Relaxed crystal structures

Th2Ni3P4 (P-4m2), relaxed in r2SCAN:
{"group": "P-4m2", "cell": {"a": 4.005, "c": 9.109}, "sites": [["Th", "2g", 0, 0.5, 0.2616], ["Ni", "1a", 0, 0, 0], ["Ni", "1b", 0.5, 0.5, 0], ["Ni", "1c", 0.5, 0.5, 0.5], ["P", "2g", 0, 0.5, 0.6236], ["P", "2g", 0, 0.5, 0.8804]]}

Th3Ni3P4 (I-43d), relaxed in r2SCAN:
{"group": "I-43d", "cell": {"a": 8.996}, "sites": [["Th", "12a", 0.375, 0, 0.25], ["Ni", "12b", 0.875, 0, 0.25], ["P", "16c", 0.0769, 0.0769, 0.0769]]}

Th3Ni2PtP4 (I-42d), relaxed in r2SCAN:
{"group": "I-42d", "cell": {"a": 9.167, "c": 9.129}, "sites": [["Th", "4a", 0, 0, 0], ["Th", "8d", 0.3581, 0.25, 0.125], ["Pt", "4b", 0, 0, 0.5], ["Ni", "8d", 0.8762, 0.25, 0.125], ["P", "16e", 0.077, 0.3206, 0.9579]]}
